Relaxed point defects in TiFe3Si2 (P-3m1)

Each is one defect in a periodic cell, named by the atoms that it adds and removes. Nearby atoms may have rearranged, and its site needn't be the most stable one. Unless it was free, the lattice is the bulk crystal's, which may come from another functional.

One interstitial C atom (CFe36Si24Ti12, net moment 2 μB), relaxed in r2SCAN with the lattice free:
73
Lattice="-3.9515 -6.8567 4.8608 -7.9019 -0.0149 -4.881 3.9513 -6.8861 -4.9025" pbc="T T T"
Fe -3.948 -6.931 -7.352
Fe 0.006 -6.893 -7.333
Si -3.945 -9.184 -6.507
Si -5.941 -5.776 -6.493
Si -1.964 -5.758 -6.492
Fe -5.923 -8.041 -5.779
Fe -1.97 -8.037 -5.774
Fe -3.989 -4.607 -5.712
Ti -5.907 -10.317 -4.924
Ti -1.972 -10.318 -4.91
Ti -3.953 -6.887 -4.9
Ti -0.008 -6.901 -4.9
Ti -5.948 -3.463 -4.863
Ti -1.951 -3.46 -4.872
Fe -5.918 -12.636 -4.071
Fe -7.937 -9.171 -4.089
Fe -3.927 -9.163 -4.06
Fe 0.002 -9.181 -4.043
Fe 1.966 -5.776 -4.05
Fe -5.943 -5.746 -4.011
Fe -1.971 -5.745 -4.025
Fe -7.906 -2.321 -4.023
Fe -3.951 -2.285 -3.995
Si -7.907 -11.72 -3.513
Si -3.945 -11.446 -3.297
Si -5.914 -8.018 -3.305
Si -1.977 -8.031 -3.303
Si 1.968 -8.048 -3.301
Si -7.908 -4.596 -3.288
Si -3.955 -4.597 -3.298
Si 0.008 -4.611 -3.293
Si -5.926 -1.161 -3.273
C -7.853 -10.318 -2.471
Fe -5.844 -10.313 -2.466
Fe -1.965 -10.32 -2.473
Fe -3.957 -6.87 -2.46
Fe 0.001 -6.889 -2.462
Fe 1.948 -3.452 -2.45
Fe -7.91 -6.853 -2.447
Fe -5.925 -3.44 -2.446
Fe -1.981 -3.445 -2.449
Si -1.981 -12.614 -1.645
Si -3.952 -9.159 -1.634
Si -0.005 -9.168 -1.623
Si -9.875 -5.73 -1.623
Si -5.919 -5.718 -1.616
Si -1.977 -5.731 -1.627
Si -3.952 -2.298 -1.598
Si 0.001 -2.313 -1.621
Si -7.893 -8.918 -1.425
Fe -3.93 -11.475 -0.877
Fe -0.001 -11.482 -0.925
Fe -9.886 -8.009 -0.873
Fe -5.911 -7.988 -0.856
Fe -1.988 -8.013 -0.91
Fe -7.897 -4.573 -0.876
Fe -3.949 -4.582 -0.878
Fe -0.006 -4.589 -0.886
Fe -1.98 -1.164 -0.873
Ti -1.998 -10.309 -0.059
Ti -3.941 -6.865 -0.023
Ti -0.005 -6.876 -0.021
Ti -7.888 -6.806 0.027
Ti -1.976 -3.443 -0.013
Ti -0.01 -0.072 -0.042
Fe -3.95 -9.158 0.844
Fe -1.975 -5.72 0.845
Fe -5.917 -5.714 0.859
Si -5.919 -8.009 1.589
Si -1.985 -7.992 1.569
Si -3.947 -4.578 1.58
Fe -3.949 -6.873 2.413
Fe -1.979 -3.437 2.429
